Relaxed point defects in SbBi3K4Li8 (Pm-3m)

Each is one defect in a periodic cell, named by the atoms that it adds and removes. Nearby atoms may have rearranged, and its site needn't be the most stable one. Unless it was free, the lattice is the bulk crystal's, which may come from another functional.

One Sb vacancy (Bi24K32Li64Sb7, charge +2, atomic moments summing to 0.3 μB), relaxed in r2SCAN:
127
Lattice="14.5981 0 0 0 14.5981 0 0 0 14.5981" pbc="T T T"
Sb 7.297 0.002 0.003
K 11.092 0.005 0.005
K 14.596 3.509 0.002
Bi 3.632 3.63 0.004
K 7.306 3.637 0.007
Bi 10.974 3.626 0.003
K 3.637 7.303 0.004
Sb 7.296 7.301 0.001
Li 5.484 1.79 1.79
Li 9.127 1.794 1.795
Li 1.79 5.483 1.79
Li 5.517 5.515 1.808
Li 9.096 5.507 1.812
Li 12.819 5.495 1.783
Li 1.793 9.121 1.788
Li 5.508 9.094 1.809
Li 9.085 9.085 1.796
Li 12.812 9.105 1.781
Li 5.497 12.817 1.784
Li 9.104 12.818 1.778
Li 2.1 2.091 2.089
Li 12.509 2.095 2.09
Li 2.081 12.519 2.082
Li 12.519 12.51 2.074
K 14.596 0.002 3.497
Bi 3.631 0.003 3.63
K 7.306 0.006 3.637
Bi 10.976 0.003 3.623
Bi 0.003 3.633 3.632
K 0.006 7.304 3.638
Bi 3.648 7.307 3.648
K 7.303 7.302 3.641
Bi 10.959 7.304 3.643
Bi 0 10.975 3.622
Bi 7.299 10.958 3.641
K 3.746 3.745 3.749
Bi 7.309 3.65 3.65
K 3.744 10.881 3.74
K 10.854 10.861 3.717
K 10.882 3.752 3.752
Li 1.785 1.786 5.482
Li 5.516 1.805 5.517
Li 9.097 1.814 5.507
Li 12.822 1.781 5.49
Li 1.807 5.513 5.514
Li 5.545 5.542 5.541
Li 9.066 5.529 5.53
Li 12.803 5.52 5.52
Li 1.811 9.097 5.508
Li 5.525 9.067 5.525
Li 9.073 9.076 5.531
Li 12.788 9.091 5.501
Li 1.781 12.82 5.49
Li 5.513 12.804 5.513
Li 9.091 12.789 5.505
Li 12.811 12.815 5.474
K 3.635 0.003 7.305
Sb 7.297 0.004 7.299
Sb 14.595 0.002 7.298
K 0.005 3.637 7.305
Bi 3.647 3.647 7.307
K 7.301 3.642 7.302
Bi 10.958 3.644 7.303
K 3.64 7.298 7.299
Sb 7.296 7.302 7.299
K 10.956 7.301 7.299
Sb 14.597 7.302 7.298
Bi 3.64 10.955 7.296
K 7.295 10.959 7.296
Bi 10.949 10.952 7.291
K 14.591 10.962 7.293
K 10.962 14.596 7.293
Li 1.787 1.784 9.124
Li 5.506 1.811 9.094
Li 9.085 1.795 9.085
Li 12.815 1.779 9.108
Li 1.81 5.507 9.096
Li 5.524 5.523 9.068
Li 9.072 5.533 9.073
Li 12.787 5.502 9.09
Li 1.795 9.08 9.078
Li 5.53 9.072 9.069
Li 9.052 9.057 9.057
Li 12.79 9.087 9.085
Li 1.775 12.817 9.106
Li 5.501 12.785 9.092
Li 9.081 12.794 9.08
Li 12.812 12.811 9.116
K 3.715 10.849 10.848
K 3.742 3.739 10.882
K 10.852 3.719 10.859
Bi 7.288 10.95 10.948
K 10.85 10.854 10.851
Bi 0 3.622 10.975
Bi 7.298 3.64 10.959
Bi 3.639 7.295 10.955
K 7.293 7.297 10.956
Bi 10.948 7.292 10.95
K 14.592 7.294 10.958
Bi 14.595 10.966 10.966
Bi 3.622 14.595 10.975
K 7.292 14.593 10.962
Bi 10.967 14.596 10.969
K 0.002 14.596 11.099
Li 2.081 2.085 12.524
Li 12.517 2.08 12.513
Li 2.087 12.506 12.511
Li 12.5 12.505 12.509
Li 5.495 1.782 12.82
Li 9.103 1.779 12.817
Li 1.783 5.494 12.818
Li 5.514 5.512 12.803
Li 9.088 5.505 12.789
Li 12.807 5.477 12.81
Li 1.78 9.102 12.813
Li 5.5 9.092 12.786
Li 9.081 9.083 12.79
Li 12.806 9.115 12.805
Li 5.472 12.803 12.803
Li 9.114 12.811 12.811
K 10.96 7.294 14.594
Sb 14.596 7.301 14.596
Bi 3.624 10.972 14.595
K 7.292 10.961 14.592
Bi 10.966 10.968 14.594
K 0.003 11.086 14.595
K 3.511 14.593 14.595

One Bi vacancy (Bi23K32Li64Sb8, charge +2, atomic moments summing to 0.3 μB), relaxed in r2SCAN:
127
Lattice="14.5981 0 0 0 14.5981 0 0 0 14.5981" pbc="T T T"
Sb 14.592 0.026 0.026
Bi 3.618 3.646 0.025
K 7.299 3.646 0.007
Bi 10.976 3.646 0.022
Sb -0.001 7.272 0.028
Sb 7.298 7.294 0.005
Bi 3.648 10.946 0.002
K 7.292 10.941 0.002
K 14.594 10.953 0.002
K 14.595 3.643 0.123
Li 2.036 1.552 1.555
Li 12.557 1.553 1.559
Li 2.028 5.745 1.566
Li 12.57 5.741 1.557
Li 5.472 1.822 1.822
Li 9.125 1.835 1.834
Li 5.496 5.455 1.841
Li 9.102 5.459 1.842
Li 1.787 9.128 1.831
Li 5.519 9.134 1.816
Li 9.091 9.117 1.798
Li 12.793 9.108 1.82
Li 1.79 12.766 1.84
Li 5.5 12.775 1.798
Li 9.082 12.772 1.802
Li 12.808 12.794 1.825
Bi 3.619 0.023 3.647
K 7.3 0.008 3.646
Bi 10.976 0.022 3.645
K -0.001 0.114 3.643
Bi 7.299 3.649 3.65
K 11.091 3.649 3.647
Bi 0 10.949 3.649
Bi 7.299 10.948 3.649
K 10.948 10.954 3.642
K 3.506 3.649 3.651
K 0.001 7.189 3.657
Bi 3.622 7.277 3.655
K 7.298 7.292 3.654
Bi 10.979 7.277 3.651
K 3.65 10.943 3.656
Li 5.494 1.841 5.457
Li 9.104 1.843 5.459
Li 5.473 5.464 5.465
Li 9.126 5.476 5.477
Li 1.792 9.104 5.476
Li 5.515 9.125 5.498
Li 9.099 9.122 5.502
Li 12.806 9.132 5.461
Li 1.805 12.79 5.477
Li 5.507 12.78 5.5
Li 9.079 12.763 5.482
Li 12.811 12.771 5.466
Li 2.031 1.557 5.743
Li 12.568 1.553 5.734
Li 2.041 5.747 5.738
Li 12.562 5.748 5.742
K 0.003 3.656 7.172
Sb 0.001 0.026 7.272
Sb 7.3 0.005 7.294
Bi 3.622 3.652 7.277
K 7.299 3.653 7.292
Bi 10.981 3.652 7.274
Sb 0.006 7.273 7.272
Sb 7.304 7.303 7.304
K 0.004 10.945 7.296
Bi 3.655 10.951 7.303
K 7.306 10.956 7.296
Bi 10.95 10.951 7.296
K 3.739 7.38 7.386
K 10.885 7.384 7.385
K 3.743 14.538 7.381
K 10.858 14.518 7.357
Li 1.786 1.836 9.121
Li 5.518 1.818 9.135
Li 9.093 1.797 9.116
Li 12.797 1.824 9.103
Li 1.786 5.47 9.103
Li 5.515 5.493 9.128
Li 9.098 5.502 9.122
Li 12.813 5.458 9.126
Li 1.816 9.128 9.129
Li 9.073 9.139 9.141
Li 12.796 9.137 9.136
Li 5.522 12.749 9.142
Li 1.82 12.781 9.123
Li 9.077 12.758 9.146
Li 12.779 12.775 9.116
Li 5.533 9.151 9.152
Bi 3.648 0.002 10.947
K 7.293 0.004 10.941
Bi 0 3.65 10.948
Bi 7.299 3.649 10.949
K 3.647 3.654 10.946
K 0.004 7.296 10.945
Bi 0 10.948 10.949
Bi 7.299 10.948 10.949
K 10.953 10.942 10.941
Bi 10.944 14.596 10.944
K 14.594 0.006 10.951
K 10.951 3.645 10.951
Bi 3.654 7.301 10.953
K 7.305 7.296 10.957
Bi 10.951 7.296 10.95
K 3.645 10.954 10.956
Li 9.065 12.745 12.745
Li 1.787 1.84 12.771
Li 5.499 1.796 12.775
Li 9.084 1.805 12.77
Li 12.81 1.828 12.794
Li 1.803 5.476 12.792
Li 5.505 5.501 12.78
Li 9.08 5.48 12.762
Li 12.811 5.464 12.774
Li 1.82 9.121 12.783
Li 5.52 9.138 12.752
Li 9.077 9.147 12.755
Li 12.778 9.115 12.775
Li 1.803 12.761 12.759
Li 5.525 12.758 12.756
Li 12.782 12.77 12.767
K 3.74 7.378 14.541
K 10.856 7.358 14.517
K 3.713 14.511 14.513
K 10.859 14.515 14.513
Bi 10.943 10.946 14.594
Sb 7.294 14.594 14.594

Bi in place of one Li atom (Bi25K32Li63Sb8, charge +2), loosely relaxed in r2SCAN:
128
Lattice="14.5981 0 0 0 14.5981 0 0 0 14.5981" pbc="T T T"
Bi 10.941 3.65 0.001
Li 12.741 5.548 1.744
Bi 1.821 1.835 1.816
Li 5.571 1.807 1.796
Li 9.115 1.822 1.821
Li 12.706 1.801 1.799
Li 5.545 5.543 1.835
Li 9.117 5.477 1.811
Li 1.817 5.565 1.791
Li 1.811 9.109 1.796
Li 5.489 9.105 1.805
Li 9.108 9.118 1.794
Li 12.787 9.111 1.812
Li 1.796 12.71 1.808
Li 5.539 12.743 1.754
Li 12.738 12.745 1.827
Li 9.1 12.787 1.808
Bi 7.312 3.648 3.648
K 0.003 7.301 3.648
Bi 3.654 7.308 3.644
K 7.323 7.315 3.648
Bi 14.593 10.937 3.649
Bi 10.934 0.001 3.652
K 3.753 3.744 3.738
K 10.965 3.664 3.667
Bi 14.581 3.657 3.662
Bi 10.968 7.289 3.654
K 3.66 10.946 3.653
K 10.932 10.935 3.654
Bi 7.289 10.96 3.651
K 14.497 14.498 3.741
Bi 3.665 14.568 3.685
K 7.299 14.591 3.655
Li 5.541 1.839 5.545
Li 9.115 1.809 5.478
Li 1.855 5.542 5.544
Li 5.552 5.544 5.538
Li 9.116 5.497 5.495
Li 1.812 9.111 5.483
Li 5.499 9.107 5.485
Li 9.114 9.104 5.501
Li 12.786 9.106 5.487
Li 1.765 12.733 5.537
Li 12.729 12.734 5.545
Li 9.105 12.781 5.492
Li 12.733 1.741 5.557
Li 1.811 1.796 5.563
Li 12.691 5.631 5.629
Li 5.611 12.677 5.613
Bi 3.654 3.644 7.303
K 7.321 3.651 7.312
Bi 10.965 3.654 7.291
K 14.596 3.65 7.3
Sb 0.003 7.286 7.286
K 3.661 7.31 7.308
Sb 7.308 7.299 7.298
K 10.918 7.33 7.333
K 7.329 10.909 7.325
Bi 10.942 10.942 7.303
K 14.589 10.926 7.312
Bi 3.655 10.955 7.285
K 3.655 14.583 7.306
Sb 7.286 14.586 7.287
K 10.922 14.586 7.32
Sb 14.591 14.592 7.305
Li 1.807 1.8 9.112
Li 5.491 1.803 9.101
Li 9.105 1.799 9.117
Li 12.784 1.808 9.109
Li 1.814 5.483 9.109
Li 5.502 5.491 9.104
Li 9.115 5.498 9.104
Li 12.786 5.49 9.11
Li 1.813 9.101 9.099
Li 5.504 9.103 9.103
Li 9.111 9.114 9.11
Li 12.766 9.114 9.117
Li 1.799 12.791 9.109
Li 5.495 12.772 9.105
Li 9.102 12.771 9.109
Li 12.777 12.773 9.11
Bi 14.595 3.648 10.94
K 3.663 3.654 10.942
K 10.934 3.652 10.936
K 7.332 7.326 10.91
Bi 10.944 7.301 10.944
K 14.594 7.312 10.926
K 3.646 10.925 10.925
Bi 7.294 10.941 10.941
K 10.916 10.922 10.925
Bi 3.643 14.59 10.938
K 7.304 14.585 10.932
K 14.581 14.584 10.946
Bi 7.292 3.652 10.955
Bi 3.659 7.287 10.951
Bi 14.588 10.952 10.952
Bi 10.947 14.59 10.955
Li 1.802 1.81 12.703
Li 5.543 1.757 12.741
Li 12.738 1.825 12.749
Li 1.773 5.536 12.734
Li 12.736 5.543 12.735
Li 5.613 5.609 12.675
Li 1.839 12.735 12.736
Li 5.517 12.73 12.729
Li 12.678 12.693 12.694
Li 9.103 1.804 12.785
Li 9.114 5.498 12.779
Li 1.802 9.109 12.792
Li 5.5 9.11 12.769
Li 9.104 9.105 12.781
Li 12.78 9.107 12.774
Li 9.102 12.782 12.782
K 14.509 3.737 14.501
K 3.727 14.512 14.508
Bi 3.674 3.686 14.563
K 7.306 3.659 14.585
Sb -0.001 7.306 14.594
K 3.662 7.309 14.58
Sb 7.293 7.291 14.585
K 10.929 7.317 14.589
Bi 3.645 10.942 14.59
K 7.304 10.933 14.584
K 14.581 10.944 14.584
Bi 10.948 10.955 14.592
Sb 7.298 14.596 14.596
K 10.928 14.588 14.592
Sb 14.551 14.575 14.579

One K vacancy (Bi24K31Li64Sb8, charge -1), relaxed in r2SCAN:
127
Lattice="14.5981 0 0 0 14.5981 0 0 0 14.5981" pbc="T T T"
Sb 0.006 0.009 0.005
K 10.95 0 0.002
K 7.241 3.586 0.01
Bi 10.942 3.643 -0.001
Bi 3.647 3.653 0.003
Sb 0.005 7.307 0.003
K 3.649 7.299 0.001
K 10.947 7.3 0
Bi 3.651 10.946 -0.001
K 7.257 10.995 0.001
Bi 10.954 10.957 0.001
Li 5.174 1.499 1.507
Li 5.224 13.032 1.544
Li 2.054 1.55 1.551
Li 2.088 13.071 1.558
Li 9.109 1.829 1.827
Li 12.806 1.827 1.826
Li 1.789 5.471 1.829
Li 5.5 5.482 1.818
Li 9.09 5.475 1.799
Li 12.8 5.482 1.806
Li 1.793 9.127 1.824
Li 5.503 9.131 1.824
Li 9.098 9.114 1.809
Li 12.807 9.13 1.797
Li 9.087 12.773 1.829
Li 12.81 12.773 1.823
K 7.244 0.015 3.592
Bi 10.941 0.001 3.644
K 3.661 3.599 3.602
Bi 3.646 7.295 3.643
Bi 10.951 7.304 3.646
K 3.646 10.992 3.61
K 0.042 14.596 3.605
Bi 3.648 0.001 3.654
Bi 7.311 3.665 3.665
K 10.947 3.663 3.659
Bi 14.586 3.657 3.658
K 7.306 7.295 3.656
K 14.591 7.301 3.657
Bi 7.303 10.936 3.657
K 10.948 10.944 3.657
Bi 14.591 10.943 3.663
Li 1.793 1.828 5.478
Li 5.51 1.829 5.486
Li 9.092 1.805 5.474
Li 12.796 1.809 5.481
Li 1.818 5.474 5.472
Li 5.483 5.478 5.476
Li 9.104 5.488 5.483
Li 12.79 5.493 5.489
Li 1.807 9.118 5.484
Li 5.49 9.112 5.481
Li 9.103 9.111 5.484
Li 12.79 9.111 5.484
Li 1.79 12.775 5.473
Li 5.509 12.774 5.475
Li 9.089 12.803 5.471
Li 12.797 12.793 5.483
Sb 0.005 0.002 7.306
K 3.65 0 7.302
Sb 7.293 0.002 7.293
K 10.948 0.002 7.3
Bi 3.649 3.643 7.296
Bi 10.95 3.649 7.302
K 7.309 3.661 7.297
K 14.589 3.66 7.3
Sb 0.002 7.299 7.296
K 3.648 7.3 7.3
Sb 7.295 7.303 7.303
K 10.947 7.301 7.299
K 7.307 10.941 7.299
K 14.587 10.94 7.301
Bi 3.649 10.957 7.304
Bi 10.945 10.954 7.296
Li 1.789 1.826 9.124
Li 5.506 1.83 9.127
Li 9.099 1.81 9.115
Li 12.807 1.801 9.128
Li 1.807 5.488 9.119
Li 5.49 5.481 9.116
Li 9.103 5.492 9.114
Li 12.792 5.491 9.113
Li 1.814 9.123 9.122
Li 5.478 9.129 9.126
Li 9.106 9.108 9.111
Li 12.79 9.115 9.116
Li 1.785 12.772 9.113
Li 5.509 12.771 9.123
Li 9.098 12.795 9.117
Li 12.804 12.797 9.125
Bi 3.649 0.001 10.947
Bi 7.305 3.658 10.935
K 10.946 3.661 10.94
Bi 14.59 3.668 10.941
K 7.302 7.301 10.942
K 14.588 7.307 10.942
Bi 7.307 10.946 10.942
K 10.947 10.94 10.939
Bi 14.583 10.937 10.932
K 7.255 0.007 10.994
Bi 10.954 0.003 10.956
K 3.65 3.608 10.991
Bi 3.649 7.306 10.956
Bi 10.943 7.298 10.952
K 3.632 11.003 10.997
K 0.054 14.587 11.009
Li 9.092 1.826 12.776
Li 12.804 1.83 12.768
Li 1.792 5.474 12.774
Li 5.507 5.471 12.775
Li 9.087 5.472 12.801
Li 12.798 5.486 12.791
Li 1.798 9.116 12.78
Li 5.504 9.131 12.77
Li 9.096 9.118 12.791
Li 12.804 9.127 12.799
Li 9.089 12.778 12.774
Li 12.789 12.769 12.771
Li 5.206 1.523 13.047
Li 5.25 13.044 13.044
Li 2.077 1.563 13.059
Li 2.127 13.104 13.098
K 0.042 3.603 14.596
Sb 7.292 7.293 14.596
K 0.057 11.013 14.587
Sb 7.293 14.591 14.594
